Relaxed point defects in BiTe2O5I (Amm2)

Each is one defect in a periodic cell, named by the atoms that it adds and removes. Nearby atoms may have rearranged, and its site needn't be the most stable one. Unless it was free, the lattice is the bulk crystal's, which may come from another functional.

Sb in place of one Te atom (Bi6I6O30SbTe11, charge -1), loosely relaxed in r2SCAN:
54
Lattice="0 -3.016 10.0176 9.1517 6.032 0 -9.1517 6.032 0" pbc="T T T"
Te -1.988 3.017 0.403
Te 1.959 3.023 0.403
Te -2 9.046 0.421
Te 1.972 9.044 0.416
Bi -0.021 6.041 0.791
Bi 0.014 -0.004 0.851
O -1.511 1.602 1.529
O 1.477 1.624 1.544
O -1.522 4.451 1.509
O 1.505 4.462 1.507
O -1.525 7.612 1.523
O 1.504 7.608 1.521
O 1.494 10.449 1.55
O -1.513 10.46 1.544
I -4.575 2.988 2.2
I 4.574 3.007 2.202
O -0.002 6.033 3.026
O -0.037 0 3.063
Te -1.983 6.037 3.816
Te 1.969 6.037 3.765
Te 7.196 6.036 3.753
Sb -7.037 6.037 3.85
Bi 0.045 2.948 4.142
Bi 0.047 9.131 4.155
O -1.511 1.426 4.893
O -1.473 4.603 4.894
O 1.494 4.609 4.876
O 7.639 4.616 4.898
O -1.472 7.466 4.898
O 1.5 7.463 4.878
O 1.503 1.484 4.991
O -7.656 4.569 5.005
I 4.538 6.013 5.584
I -4.472 6.018 5.732
O -0.021 3.051 6.384
O -0.02 9.019 6.393
Te -7.193 3.026 7.082
Te -2.003 3.033 7.104
Te 1.959 3.008 7.065
Te 7.15 2.999 7.122
Bi -0.003 -0.001 7.422
Bi 0.007 6.032 7.468
O -1.514 1.587 8.188
O 1.496 1.578 8.182
O -1.511 4.447 8.229
O 1.494 4.435 8.206
O 7.642 4.444 8.205
O -7.655 4.456 8.199
O -1.51 7.609 8.235
O 1.489 7.628 8.215
I -4.558 2.991 8.927
I 4.597 3.003 8.933
O -0.01 0.014 9.686
O -0.007 6.02 9.712

Sb in place of one Te atom (Bi6I6O30SbTe11, charge +1), loosely relaxed in r2SCAN:
54
Lattice="0 -3.016 10.0176 9.1517 6.032 0 -9.1517 6.032 0" pbc="T T T"
Te -1.997 3.034 0.416
Te -1.982 9.006 0.385
Te 1.996 2.957 0.617
Te 1.98 9.094 0.583
Bi -0.191 -0.016 0.661
Bi -0.021 6.007 0.88
O -1.561 1.555 1.489
O -1.576 7.59 1.544
O -1.554 10.474 1.476
O -1.579 4.444 1.583
O 1.513 1.426 1.676
O 1.381 4.329 1.717
O -7.647 4.578 1.651
O 1.369 7.714 1.677
I 4.535 3.573 2.134
I 4.516 8.437 2.106
O -0.182 -0.013 2.945
I -4.774 6.002 3.072
O 0.038 6.031 3.132
Sb -7.421 6.065 3.457
Te 7.106 6.043 3.821
Te -1.766 6.042 3.896
Te 2.124 6.037 3.934
Bi 0.06 3.013 4.227
Bi 0.079 9.103 4.163
O 1.588 1.498 4.677
O -7.56 4.582 4.663
O -1.494 1.418 4.913
O 7.661 4.622 4.899
O 1.516 4.636 5.015
O 1.539 7.48 4.967
O -1.481 4.664 5.109
O -1.479 7.465 5.051
I 4.543 6.022 5.702
O 0.084 9.157 6.399
O 0.051 2.925 6.456
Te 7.248 3.048 7.102
Te -7.104 3.046 7.159
Te -1.906 2.995 7.19
Te 2.051 2.993 7.229
Bi 0.083 6.034 7.52
Bi 0.077 0.006 7.576
O 1.561 7.64 8.245
O -1.414 7.669 8.236
O -1.442 1.577 8.326
O -7.589 4.449 8.303
O -1.4 4.416 8.299
O 1.574 4.444 8.31
O 7.691 4.452 8.269
O 1.548 1.595 8.382
I 4.64 2.911 8.796
I -4.53 3.051 8.926
O 0.003 -0.058 9.812
O 0.007 6.089 9.771

Sb in place of one Te atom (Bi6I6O30SbTe11, charge +3), loosely relaxed in r2SCAN:
54
Lattice="0 -3.016 10.0176 9.1517 6.032 0 -9.1517 6.032 0" pbc="T T T"
Te -1.975 8.911 0.313
Te -2.013 3.136 0.355
Te 1.883 2.907 0.537
Te 1.878 9.152 0.516
Bi 8.676 6.032 0.55
Bi 0.071 6.006 0.938
O -1.78 1.592 1.397
O -1.759 10.44 1.376
O -1.524 7.568 1.528
O 1.37 1.347 1.578
O -1.534 4.482 1.561
O -7.786 4.671 1.552
O 1.444 4.264 1.725
O 1.44 7.787 1.688
I 4.51 2.878 2.521
I -4.666 3.121 2.513
I -4.776 6.024 2.593
O -0.347 -0.016 2.872
Sb -7.543 6.029 3.207
O 0.091 6.029 3.183
Te 7.063 6.053 3.878
Te -1.702 6.008 3.988
Te 2.195 6.041 4.034
Bi 0.086 9.075 4.144
Bi 0.174 2.987 4.276
O -7.486 4.57 4.435
O 1.714 1.423 4.469
O 7.635 4.595 4.889
O -1.423 1.379 4.965
O 1.541 7.48 5.027
O 1.589 4.624 5.084
O -1.432 7.449 5.126
O -1.352 4.677 5.231
I 4.535 6.053 5.844
O 0.074 9.235 6.38
O 0.179 2.828 6.492
Te 7.266 3.059 7.076
Te -1.825 2.985 7.171
Te -7.097 3.063 7.178
Te 2.154 2.977 7.392
Bi 0.106 6.025 7.426
Bi 0.081 0.021 7.513
O 7.686 4.482 8.247
O 1.56 7.644 8.236
O -1.39 7.68 8.216
O -1.403 1.564 8.342
O -1.32 4.405 8.293
O -7.612 4.46 8.325
O 1.575 4.465 8.371
O 1.553 1.554 8.482
I -4.489 3.131 8.852
I 4.624 2.965 9.105
O -0.014 -0.086 9.804
O 0.007 6.118 9.75

Sb in place of one Te atom (Bi6I6O30SbTe11, charge +2, atomic moments summing to 0.7 μB), loosely relaxed in r2SCAN:
54
Lattice="0 -3.016 10.0176 9.1517 6.032 0 -9.1517 6.032 0" pbc="T T T"
Te -2.027 3.085 0.396
Te -2.002 8.955 0.36
Te 1.909 9.12 0.547
Te 1.919 2.934 0.577
Bi 8.801 6.023 0.571
Bi 0.011 6.002 0.931
O -1.683 1.555 1.426
O -1.671 10.474 1.411
O -1.559 7.583 1.548
O 1.421 1.377 1.615
O -1.571 4.456 1.586
O -7.735 4.634 1.591
O 1.401 4.291 1.736
O 1.388 7.753 1.69
I -4.637 2.735 2.298
I 4.543 3.236 2.306
I -4.797 6.013 2.729
O -0.267 -0.019 2.895
O 0.054 6.029 3.175
Sb -7.463 6.038 3.278
Te 7.099 6.05 3.839
Te -1.74 6.019 3.971
Te 2.176 6.039 4.005
Bi 0.092 9.085 4.142
Bi 0.15 2.993 4.26
O 1.684 1.447 4.535
O -7.501 4.571 4.507
O -1.437 1.39 4.94
O 7.648 4.602 4.88
O 1.54 7.481 5.008
O 1.57 4.627 5.065
O -1.46 7.462 5.106
O -1.399 4.678 5.207
I 4.543 6.049 5.792
O 0.07 9.212 6.381
O 0.139 2.858 6.482
Te 7.28 3.059 7.069
Te -1.845 2.988 7.167
Te -7.09 3.056 7.18
Te 2.125 2.988 7.357
Bi 0.086 6.027 7.47
Bi 0.075 0.021 7.554
O 1.56 7.643 8.241
O -1.4 7.682 8.219
O -1.427 1.569 8.335
O -1.355 4.405 8.295
O -7.605 4.453 8.321
O 7.691 4.47 8.252
O 1.566 4.461 8.363
O 1.548 1.575 8.462
I -4.518 3.108 8.853
I 4.622 2.97 9.041
O -0.011 -0.072 9.817
O 0.001 6.112 9.766

Sb in place of one Te atom (Bi12I12O60SbTe23, atomic moments summing to 0.8 μB), loosely relaxed in r2SCAN:
108
Lattice="0 -9.0481 -10.0176 -9.1517 3.016 -10.0176 9.1517 3.016 -10.0176" pbc="T T T"
Bi -0.044 -3.018 -29.238
O -0.06 -3.015 -27.002
Te -2.001 -3.011 -26.252
Sb 1.922 -3.01 -26.272
Bi -0.01 -0.003 -25.904
O 1.471 -1.504 -25.155
O -1.519 -4.438 -25.143
O -1.516 -1.593 -25.133
O -0.026 0.029 -23.651
Te -1.992 0.014 -22.911
Te 1.956 0.008 -22.938
Bi -0.01 -3.015 -22.59
Bi -0.002 3.012 -22.551
O -1.505 -4.609 -21.826
O 1.488 -4.601 -21.849
O -1.504 -1.424 -21.814
O 1.486 -1.429 -21.836
O -1.505 1.426 -21.782
O 1.488 1.422 -21.797
O -0.002 -3.022 -20.346
O -0.007 3.039 -20.303
Te -7.177 -3.043 -19.552
Te -1.978 -3.021 -19.608
Te 1.975 -3.014 -19.604
Te 7.151 -3.013 -19.587
Te -2.005 3.011 -19.587
Te 1.975 3.04 -19.558
Bi 0.012 -6.035 -19.262
Bi -0.012 0 -19.228
O -1.495 -4.449 -18.497
O 1.497 -4.446 -18.498
O 7.627 -4.441 -18.474
O -1.501 -1.599 -18.491
O 1.492 -1.592 -18.489
O -1.517 1.582 -18.48
O 1.48 1.61 -18.458
O -1.525 4.436 -18.469
O -7.658 -4.479 -18.432
O 1.493 4.471 -18.434
I -4.582 -3.007 -17.807
I 4.562 -3.016 -17.803
O 0.005 -6.033 -17.009
O -0.013 -0.013 -16.988
Te -1.944 -6.033 -16.306
Te 1.994 -6.033 -16.246
Te -1.994 -0.008 -16.237
Te 1.967 -0.003 -16.244
Te 7.155 0.003 -16.232
Bi -0.009 -3.012 -15.888
Bi -0.012 3.029 -15.903
O -1.518 -7.45 -15.162
O -1.517 -4.617 -15.16
O 1.486 -7.455 -15.144
O 1.489 -4.608 -15.146
O -7.679 -1.415 -15.124
O -1.511 -1.439 -15.13
O 1.486 -1.431 -15.134
O 7.632 -1.403 -15.105
O -1.518 1.404 -15.118
O 1.472 1.422 -15.139
O 1.471 4.527 -15.143
I -4.68 -6.03 -14.602
I -4.597 -0.012 -14.455
I 4.546 0.008 -14.46
I 4.543 -6.034 -14.442
O -0.028 2.994 -13.651
O -0.005 -3.031 -13.646
Te -1.984 -3.021 -12.903
Te 1.976 -3.024 -12.9
Te -1.994 3.009 -12.913
Te 1.956 3.016 -12.943
Te 7.163 3.016 -12.908
Bi -0.006 0.007 -12.561
Bi 0.003 -6.037 -12.535
O -1.509 -7.621 -11.797
O 1.497 -7.628 -11.792
O -1.499 -4.447 -11.789
O 1.49 -4.442 -11.779
O -1.501 -1.595 -11.794
O 1.49 -1.591 -11.802
O -7.66 1.593 -11.795
O -1.51 1.588 -11.794
O 1.484 1.599 -11.809
O 7.649 1.598 -11.789
I 4.569 3.038 -11.15
I -4.579 -3.056 -11.141
I 4.566 -3.021 -11.115
I -4.584 3.006 -11.119
O -0.007 -6.055 -10.289
O -0.003 0.001 -10.317
Te -1.982 0 -9.582
Te 1.978 -0.007 -9.58
Bi -0.01 -3.022 -9.199
O -1.519 -4.604 -8.458
O -1.5 -1.422 -8.465
O 1.492 -1.426 -8.463
O -1.497 1.429 -8.474
O 1.499 1.426 -8.475
O 1.478 -4.634 -8.431
I -4.586 -0.017 -7.792
I 4.567 -0.013 -7.782
O -0.013 -3.011 -6.962
Te 1.971 -3.015 -6.222
Bi -0.01 -0.006 -5.873
O -1.514 -1.579 -5.113
O 1.491 -1.582 -5.118
O -0.007 0.01 -3.63
Te 1.98 -0.001 -2.891
